Relaxed crystal structures

Ti5Te8 (C2/m), no spin, relaxed in r2SCAN:
{"group": "C2/m", "cell": {"a": 12.814, "b": 7.835, "c": 9.272, "beta": 133.28}, "sites": [["Ti", "2a", 0, 0, 0], ["Ti", "4h", 0, 0.2723, 0.5], ["Ti", "4i", 0.251, 0, 0.0175], ["Te", "4i", 0.0401, 0, 0.336], ["Te", "4i", 0.453, 0, 0.6705], ["Te", "8j", 0.2055, 0.2567, 0.1711]]}

MnZn8 (C2/m), relaxed in r2SCAN:
{"group": "C2/m", "cell": {"a": 12.027, "b": 4.711, "c": 5.021, "beta": 102.71}, "sites": [["Mn", "2a", 0, 0, 0], ["Zn", "4h", 0, 0.2487, 0.5], ["Zn", "4i", 0.5999, 0, -0.0507], ["Zn", "4i", 0.2145, 0, 0.3319], ["Zn", "4i", 0.1874, 0, 0.8111]]}

MnZn13 (C2/m), relaxed in r2SCAN:
{"group": "C2/m", "cell": {"a": 13.358, "b": 6.969, "c": 5.888, "beta": 131.23}, "sites": [["Mn", "2a", 0, 0, 0], ["Zn", "2c", 0, 0, 0.5], ["Zn", "4i", 0.614, 0, 0.272], ["Zn", "4i", 0.2308, 0, 0.0926], ["Zn", "8j", 0.0799, 0.3087, 0.8321], ["Zn", "8j", 0.1829, 0.1902, 0.5751]]}

FeCo7 (Im-3m), relaxed in PBEsol:
{"group": "Im-3m", "cell": {"a": 5.545}, "sites": [["Fe", "2a", 0, 0, 0], ["Co", "6b", 0, 0.5, 0.5], ["Co", "8c", 0.25, 0.25, 0.25]]}
